Relaxed structures: amorphous Fe67B23Si10

A learned potential made each cell by melting and quenching, and DFT then relaxed it at 0 K.

A cell of the glass, with its volume free (B22Fe65Si10), relaxed in r2SCAN:
97
Lattice="9.9907 0 0 0 9.9907 0 0 0 9.9907" pbc="T T T"
Fe 9.808 9.544 0.067
Fe 2.299 3.967 0.158
Si 7.026 6.906 0.217
Fe 4.829 7.934 0.161
Fe 7.118 9.399 0.295
Fe 4.104 0.146 0.371
B 6.133 1.317 0.401
B 2.702 8.099 0.629
Fe 0.283 5.484 0.712
Fe 6.46 3.412 1.191
Fe 5.148 5.852 1.316
Fe 8.959 7.558 1.266
Fe 2.463 6.103 1.433
Fe 1.893 9.872 1.443
Si 0.059 1.417 1.487
Si 2.684 2.065 1.578
B 5.062 1.774 1.736
Fe 9.319 3.539 1.863
Fe 7.786 5.457 1.91
Fe 4.128 3.795 1.955
Fe 7.627 1.316 2.137
Fe 5.755 9.828 2.146
B 7.909 9.123 2.197
Fe 1.048 7.752 2.277
Fe 3.777 8.095 2.445
Fe 6.486 7.574 2.473
Fe 1.857 4.214 2.929
B 5.886 4.666 2.919
B 3.668 5.573 2.862
Fe 9.701 9.621 3.026
Fe 3.852 0.604 3.264
Fe 9.913 5.683 3.343
Fe 1.345 1.722 3.469
B 3.2 2.632 3.616
Fe 7.675 3.642 3.623
Fe 5.39 2.515 3.708
B 7.109 5.865 3.747
Si 1.949 9.468 3.793
Fe 8.525 7.547 3.863
B 5.278 8.743 3.862
Fe 5.031 6.451 3.982
Fe 9.01 1.685 4.125
Fe 7.237 9.553 4.141
Fe 2.277 6.434 4.179
B 6.996 1.56 4.484
Fe 3.947 4.314 4.506
B 6.144 4.613 4.635
B 1.994 3.227 4.838
Fe 3.633 8.343 4.918
Fe 9.977 3.763 4.958
Fe 0.683 8.086 5.04
B 9.152 9.441 5.041
Fe 5.306 0.401 5.435
Fe 3.075 1.629 5.504
Fe 0.617 0.815 5.638
Fe 7.855 5.537 5.622
Fe 5.98 7.769 5.637
B 3.882 6.457 5.742
Fe 7.195 3.098 5.966
Si 0.132 6.009 6.016
Fe 2.407 4.852 6.146
Fe 7.975 0.677 6.179
B 9.235 2.294 6.301
Fe 8.231 8.036 6.325
Fe 5.368 5.004 6.432
Si 2.438 9.423 6.385
Si 4.924 2.654 6.486
B 6.509 9.369 6.752
Fe 2.057 7.174 6.979
Fe 1.35 2.902 7.051
B 6.825 6.51 7.1
B 3.83 6.012 7.389
B 1.629 0.811 7.546
Fe 9.054 4.001 7.471
Fe 4.349 8.321 7.482
Fe 0.285 8.932 7.452
B 7.217 4.899 7.587
B 7.902 2.08 7.678
Fe 3.713 1.102 7.826
Fe 9.789 1.41 8.107
Fe 3.599 3.968 8.077
Fe 6.071 0.834 8.227
Fe 1.049 5.229 8.266
Fe 8.709 6.614 8.261
Fe 6.516 8.087 8.287
Si 8.212 9.676 8.28
Fe 6.207 3.265 8.518
Fe 5.577 5.776 8.731
Fe 2.38 9.147 8.834
Fe 3.133 6.381 9.218
Fe 1.884 1.601 9.435
Si 0.148 3.289 9.498
Si 0.872 7.426 9.466
Fe 8.103 4.681 9.666
Fe 8.108 1.96 9.771
Fe 4.38 2.445 9.83
B 4.446 4.497 9.956

A cell of the glass, with its volume free (B24Fe69Si10), relaxed in r2SCAN:
103
Lattice="10.1786 0 0 0 10.1786 0 0 0 10.1786" pbc="T T T"
B 1.535 2.583 0.199
Fe 3.278 3.811 0.215
Fe 6.021 4.06 0.235
Fe 7.626 2.191 0.381
Fe 9.692 3.279 0.374
Fe 8.264 5.187 0.392
Fe 0.133 7.055 0.382
Fe 0.098 0.953 0.672
Fe 4.826 2.038 0.733
Si 6.267 6.427 0.775
Fe 4.309 7.817 0.89
B 6.338 0.712 1.048
Fe 1.269 4.733 1.25
Si 9.195 8.985 1.232
Si 2.197 6.867 1.377
Fe 6.62 8.739 1.388
Fe 2.711 1.188 1.459
B 3.317 9.443 1.614
B 7.958 3.703 1.759
Fe 4.153 5.552 1.768
B 1.007 2.574 1.882
Fe 1.332 8.946 2.03
Fe 8.167 7.026 2.121
B 4.938 3.652 2.179
Fe 7.947 0.44 2.37
Fe 6.556 2.386 2.494
Fe 5.008 10.172 2.502
Fe 2.909 3.392 2.592
Fe 9.443 4.97 2.576
Fe 6.598 4.976 2.725
B 4.453 2.036 2.842
Fe 9.282 2.523 2.8
Si 0.204 0.521 2.994
B 0.929 3.668 3.246
Fe 5.731 7.216 3.181
Fe 3.397 7.914 3.207
Fe 1.713 5.754 3.52
Fe 9.492 8.45 3.688
B 1.453 7.867 3.906
Si 6.943 9.13 3.894
Fe 3.022 0.974 4.003
Fe 3.969 5.476 4.242
Si 8.349 6.093 4.271
Si 5.979 1.242 4.399
Fe 5.189 3.412 4.404
Fe 7.822 3.607 4.514
Fe 0.458 2.02 4.803
Fe 4.66 9.33 4.807
Fe 1.161 9.682 4.847
Fe 8.599 0.506 4.89
Fe 2.535 3.265 4.922
Fe 0.045 4.488 4.95
B 4.694 7.212 5.022
Fe 6.202 5.627 5.433
Fe 0.369 7.029 5.48
Fe 2.81 7.746 5.623
Fe 7.98 7.915 5.639
B 2.995 9.925 5.813
B 4.062 4.159 5.987
Fe 2.151 5.298 6.043
B 9.721 8.968 6.013
Fe 4.451 1.849 6.298
Fe 6.339 10.159 6.289
Fe 7.056 2.167 6.434
Si 9.23 3.022 6.531
B 1.16 3.324 6.479
Fe 8.531 5.586 6.548
B 7.196 4.159 6.609
Fe 2.082 1.38 6.652
Fe 5.71 7.961 6.689
Fe 10.004 0.618 6.906
Fe 4.251 6.064 6.91
Fe 1.567 9.055 7.236
B 1.655 6.888 7.349
Fe 5.424 3.855 7.471
Fe 0.397 4.952 7.603
B 7.67 7.282 7.614
Fe 8.1 9.395 7.578
Fe 4.101 9.871 7.582
Fe 9.754 7.548 7.679
Fe 2.873 3.705 7.751
B 6.093 9.732 8.3
Fe 0.607 2.463 8.393
Fe 6.702 5.686 8.403
Fe 3.432 7.768 8.448
B 1.28 0.558 8.47
Fe 8.097 3.757 8.491
Fe 6.025 1.614 8.618
Si 8.712 1.435 8.67
B 8.886 5.895 8.654
B 1.322 7.769 8.893
Fe 3.058 1.532 9.035
B 4.564 3.039 9.075
Fe 5.81 7.878 9.07
Fe 10.088 9.331 9.235
Si 4.49 5.598 9.289
Fe 2.171 5.908 9.297
B 1.345 4.038 9.393
B 0.017 5.169 9.675
Fe 8.099 7.586 9.726
Fe 2.276 9.45 9.869
Fe 7.578 10.001 9.865
Fe 4.786 9.949 10.029

A cell of the glass, with its volume free (B22Fe65Si10), relaxed in r2SCAN:
97
Lattice="9.9834 0 0 0 9.9834 0 0 0 9.9834" pbc="T T T"
B 1.177 5.469 0.106
B 0.049 7.023 0.136
B 8.781 9.357 0.209
Fe 4.876 7.51 0.318
B 2.933 9.142 0.363
Fe 0.972 3.166 0.513
Fe 5.117 2.286 0.555
Fe 3.286 5.396 0.646
Fe 9.218 5.157 0.739
Fe 4.819 9.956 0.885
Fe 6.969 8.732 0.955
Fe 0.807 9.129 0.982
Fe 7.261 3.345 1.089
B 1.173 1.248 1.171
Fe 9.114 1.437 1.417
Fe 6.709 5.887 1.483
Si 3.023 2.811 1.55
Fe 8.723 7.408 1.728
Fe 1.231 6.868 1.839
Fe 4.988 4.229 2.032
Fe 3.193 8.076 2.089
B 8.789 9.469 2.087
Fe 2.785 0.521 2.235
Fe 6.868 0.732 2.366
Si 9.252 3.577 2.445
Fe 1.639 4.639 2.394
B 0.388 0.245 2.673
Fe 5.63 7.927 2.832
Fe 5.038 2.011 3.123
Fe 0.987 2.176 3.077
Fe 3.83 5.983 3.106
B 7.572 8.69 3.194
Si 9.714 5.943 3.299
B 5.876 5.715 3.382
Fe 6.924 3.73 3.539
B 3.922 9.41 3.53
Fe 9.879 8.338 3.694
Fe 3.04 3.123 3.888
Fe 7.618 6.608 3.866
Fe 8.537 0.374 4.105
B 3.788 7.723 4.067
B 6.878 1.794 4.418
Fe 1.827 6.807 4.402
Fe 5.744 9.9 4.369
Fe 1.001 0.291 4.627
Fe 0.785 4.4 4.642
B 2.735 4.99 4.563
Fe 8.952 2.582 4.652
Fe 4.86 4.433 4.693
Fe 3.257 1.011 4.805
Fe 5.508 7.036 5.129
Si 8.378 4.812 5.154
Fe 7.459 8.442 5.446
B 1.185 8.451 5.456
Si 1.278 2.311 5.6
Fe 3.311 8.8 5.625
Fe 5.156 2.32 5.783
Fe 9.719 6.721 5.788
B 7.47 6.519 5.985
Fe 3.588 6.188 6.063
Fe 7.248 0.742 6.18
Fe 2.958 3.746 6.293
B 1.557 5.521 6.299
Fe 7.358 3.101 6.404
Fe 9.465 9.137 6.353
Si 5.453 9.246 6.656
Fe 9.44 1.496 6.899
Fe 9.969 4.044 6.852
Si 5.423 4.774 6.964
Fe 1.591 0.081 7.065
Si 3.518 1.241 7.182
Fe 1.847 7.512 7.181
B 8.312 7.422 7.325
Fe 7.745 5.273 7.6
Fe 6.077 7.162 7.559
B 7.646 1.609 8.007
Fe 1.507 2.589 8.085
Fe 0.051 6.155 8.192
Fe 7.641 9.306 8.188
Fe 5.508 1.005 8.326
Fe 2.287 5.003 8.277
Si 3.899 6.639 8.345
Fe 3.843 9.029 8.385
Fe 6.378 3.211 8.565
Fe 9.921 8.456 8.586
Si 3.887 3.267 8.681
B 0.483 4.287 8.923
Fe 8.783 3.134 8.963
B 1.809 9.287 8.965
Fe 0.09 0.839 9.19
B 5.825 9.069 9.17
Fe 7.811 7.015 9.429
Fe 5.498 5.206 9.497
Fe 2.774 1.162 9.635
B 7.52 4.823 9.634
Fe 2.119 7.349 9.643
Fe 7.275 1.063 9.942

A cell of the glass, with its volume free (B24Fe69Si10), relaxed in r2SCAN:
103
Lattice="10.1912 0 0 0 10.1912 0 0 0 10.1912" pbc="T T T"
Fe 4.127 0.555 0.148
B 5.723 4.986 0.074
Fe 8.407 1.715 0.217
Si 1.149 5.336 0.153
B 4.156 2.688 0.315
Fe 5.54 8.777 0.345
B 9.738 0.082 0.44
Fe 8.071 9.114 0.502
Fe 9.047 6.662 0.742
Fe 4.85 6.599 0.956
B 7.041 7.378 1.063
Fe 2.909 8.515 1.188
B 2.406 0.356 1.386
Fe 0.677 1.546 1.448
B 5.257 2.002 1.478
Fe 9.446 4.342 1.476
Fe 6.588 0.506 1.661
Fe 1.59 3.746 1.759
Fe 4.84 4.026 1.807
Fe 0.681 9.275 1.848
Fe 7.033 5.475 1.907
Fe 2.644 6.047 1.996
Fe 7.358 2.913 2.062
Fe 3.298 2.107 2.232
Fe 8.887 0.423 2.489
Si 0.539 7.068 2.466
Fe 6.068 8.088 2.63
B 4.078 7.664 2.66
Fe 8.466 8.141 2.711
Fe 4.251 9.947 2.653
B 8.998 5.949 2.777
Si 9.782 2.651 3.132
B 3.103 4.326 3.098
Fe 4.864 5.809 3.32
Fe 2.078 0.286 3.522
Fe 5.575 2.047 3.485
B 6.317 4.082 3.521
Fe 0.616 5.035 3.811
Fe 2.392 7.99 3.814
Fe 8.394 4.328 3.904
Fe 6.401 10.007 3.932
Fe 1.883 2.803 4.101
B 3.714 1.632 4.292
Fe 0.205 9.065 4.417
B 8.399 9.797 4.41
Fe 7.889 1.688 4.466
Fe 9.254 6.899 4.601
Fe 4.465 3.804 4.687
Fe 2.812 5.722 4.651
Fe 4.807 7.904 4.653
Si 7.18 7.914 4.776
Fe 6.77 5.681 4.898
Fe 3.827 9.938 5.259
Fe 9.92 2.845 5.514
B 4.602 6.001 5.491
Si 1.199 0.803 5.63
B 1.976 9.028 5.589
Fe 6.889 3.397 5.819
B 8.891 8.821 5.796
Fe 5.304 1.436 5.85
Si 1.045 6.74 5.861
Fe 9.28 5.068 6.108
Fe 9.154 0.593 6.177
Fe 1.467 4.353 6.172
Fe 2.913 2.405 6.269
Fe 6.847 9.61 6.277
B 5.58 4.932 6.441
Fe 3.236 7.585 6.493
B 4.919 3.311 6.732
B 7.277 1.368 6.754
Fe 5.797 7.075 6.82
Fe 8.311 7.357 6.939
B 4.82 8.942 7.018
Fe 3.624 4.925 7.077
Fe 0.494 8.875 7.188
Fe 2.889 0.079 7.448
Si 7.46 5.31 7.353
B 10.149 3.729 7.487
Fe 0.747 1.748 7.707
B 6.125 2.326 7.66
Fe 8.276 2.891 7.866
Fe 5.325 0.39 8.234
Fe 2.025 6.359 8.242
Fe 4.037 2.46 8.408
Si 1.955 3.803 8.354
Fe 5.864 4.248 8.387
Fe 8.716 0.159 8.498
Fe 6.681 8.65 8.452
Fe 9.642 5.58 8.586
Fe 4.681 6.442 8.762
Si 9.168 8.017 8.945
Fe 3.45 8.488 8.954
Fe 7.087 6.485 9.432
B 0.116 1.335 9.579
Fe 10.139 3.33 9.571
Fe 1.498 9.973 9.646
B 6.749 0.215 9.756
Fe 6.173 2.263 9.822
Fe 2.216 2.069 9.948
Fe 3.565 4.598 9.933
Si 7.773 4.169 10.006
B 2.968 6.701 10.137
Fe 1.024 7.629 10.083
